Relaxed crystal structures

Na4FeO4 (P-1), relaxed in r2SCAN:
{"group": "P-1", "cell": {"a": 5.715, "b": 5.725, "c": 8.113, "alpha": 72.37, "beta": 88.15, "gamma": 69.59}, "sites": [["Na", "2i", 0.2088, 0.0972, 0.3653], ["Na", "2i", 0.2277, 0.7529, 0.1638], ["Na", "2i", 0.2635, 0.2991, 0.9821], ["Na", "2i", 0.2771, 0.4528, 0.5672], ["Fe", "2i", 0.2793, 0.9093, 0.7479], ["O", "2i", 0.0306, 0.1885, 0.6157], ["O", "2i", 0.0971, 0.7459, 0.8898], ["O", "2i", 0.4736, 0.068, 0.7981], ["O", "2i", 0.4944, 0.3375, 0.3243]]}

Li4SnO4 (Cmcm), relaxed in r2SCAN:
{"group": "Cmcm", "cell": {"a": 8.137, "b": 7.262, "c": 6.357}, "sites": [["Li", "8e", 0.1564, 0, 0], ["Li", "8g", 0.3552, 0.2395, 0.25], ["Sn", "4c", 0, 0.3493, 0.25], ["O", "8f", 0, 0.205, -0.0117], ["O", "8g", 0.2127, 0.4781, 0.25]]}

Li4SnO4 (C2/m), relaxed in r2SCAN:
{"group": "C2/m", "cell": {"a": 10.072, "b": 3.063, "c": 7.281, "beta": 123.67}, "sites": [["Sn", "2a", 0, 0, 0], ["O", "4i", 0.5787, 0, 0.8835], ["O", "4i", 0.2145, 0, 0.2955], ["Li", "4i", 0.7956, 0, 0.1897], ["Li", "4i", 0.354, 0, 0.6069]]}

Li4PdO4 (C2/m), relaxed in r2SCAN:
{"group": "C2/m", "cell": {"a": 9.814, "b": 2.982, "c": 7.227, "beta": 123.84}, "sites": [["Pd", "2a", 0, 0, 0], ["O", "4i", 0.5769, 0, 0.8892], ["O", "4i", 0.2211, 0, 0.2974], ["Li", "4i", 0.792, 0, 0.1885], ["Li", "4i", 0.3553, 0, 0.6166]]}

Rb4SnO4 (P-1), relaxed in r2SCAN:
{"group": "P-1", "cell": {"a": 6.787, "b": 6.816, "c": 10.265, "alpha": 69.38, "beta": 85.53, "gamma": 66.5}, "sites": [["Rb", "2i", 0.2139, 0.0876, 0.3782], ["Rb", "2i", 0.2571, 0.749, 0.1626], ["Rb", "2i", 0.237, 0.2951, 0.9681], ["Rb", "2i", 0.278, 0.4491, 0.5575], ["Sn", "2i", 0.2747, 0.9039, 0.7525], ["O", "2i", 0.039, 0.1744, 0.6255], ["O", "2i", 0.1265, 0.7589, 0.9043], ["O", "2i", 0.4613, 0.0227, 0.812], ["O", "2i", 0.5503, 0.2967, 0.3505]]}

Li4PdO4 (Pc), relaxed in r2SCAN:
{"group": "Pc", "cell": {"a": 5.028, "b": 6.033, "c": 5.283, "beta": 85.91}, "sites": [["Pd", "2a", 0, 0.126, 0.25], ["Li", "2a", -0.0034, 0.6243, 0.236], ["Li", "2a", 0.376, 0.3698, 0.4252], ["Li", "2a", 0.6551, 0.6174, 0.5792], ["Li", "2a", 0.4254, 0.8919, 0.3708], ["O", "2a", 0.2168, 0.1158, 0.5624], ["O", "2a", 0.2596, 0.6459, 0.5838], ["O", "2a", 0.7934, 0.8812, 0.4384], ["O", "2a", 0.7723, 0.37, 0.4052]]}

Li4RuO4 (C2/m), relaxed in r2SCAN:
{"group": "C2/m", "cell": {"a": 11.946, "b": 3.113, "c": 5.028, "beta": 99.27}, "sites": [["Li", "4i", 0.3074, 0, 0.897], ["Li", "4i", 0.4055, 0, 0.3702], ["Ru", "2a", 0, 0, 0], ["O", "4i", 0.1461, 0, 0.8626], ["O", "4i", 0.4441, 0, 0.7505]]}

Li4PdO4 (C2/m), no spin, relaxed in r2SCAN:
{"group": "C2/m", "cell": {"a": 12.099, "b": 3.048, "c": 5.048, "beta": 99.41}, "sites": [["Li", "4i", 0.3077, 0, 0.9064], ["Li", "4i", 0.4039, 0, 0.3675], ["Pd", "2a", 0, 0, 0], ["O", "4i", 0.1476, 0, 0.8556], ["O", "4i", 0.4437, 0, 0.7515]]}

Li4SnO4 (C2/m), relaxed in r2SCAN:
{"group": "C2/m", "cell": {"a": 12.248, "b": 3.151, "c": 5.14, "beta": 100.66}, "sites": [["Li", "4i", 0.303, 0, 0.8991], ["Li", "4i", 0.4012, 0, 0.3721], ["Sn", "2a", 0, 0, 0], ["O", "4i", 0.1467, 0, 0.8608], ["O", "4i", 0.4397, 0, 0.7441]]}

Li4SnO4 (C2/m), relaxed in PBEsol:
{"group": "C2/m", "cell": {"a": 10.084, "b": 3.064, "c": 7.278, "beta": 123.54}, "sites": [["Sn", "2a", 0, 0, 0], ["O", "4i", 0.579, 0, 0.882], ["O", "4i", 0.2147, 0, 0.2956], ["Li", "4i", 0.7946, 0, 0.1888], ["Li", "4i", 0.3547, 0, 0.6072]]}

Li4TeO4 (C2/m), relaxed in r2SCAN:
{"group": "C2/m", "cell": {"a": 12.548, "b": 3.278, "c": 5.256, "beta": 100.78}, "sites": [["Li", "4i", 0.3033, 0, 0.8998], ["Li", "4i", 0.3973, 0, 0.3706], ["Te", "2a", 0, 0, 0], ["O", "4i", 0.1504, 0, 0.855], ["O", "4i", 0.4341, 0, 0.7333]]}

Li4TeO4 (Cm), relaxed in r2SCAN:
{"group": "Cm", "cell": {"a": 16.025, "b": 3.138, "c": 5.144, "beta": 113.91}, "sites": [["Li", "2a", 0.3033, 0, 0.8998], ["Li", "2a", 0.7374, 0, 0.1234], ["Li", "2a", 0.4104, 0, 0.4277], ["Li", "2a", 0.6279, 0, 0.7074], ["Te", "2a", -0.0232, 0, 0.0641], ["O", "2a", 0.1918, 0, 0.9151], ["O", "2a", 0.8732, 0, 0.1634], ["O", "2a", 0.4033, 0, 0.7827], ["O", "2a", 0.5209, 0, 0.36]]}
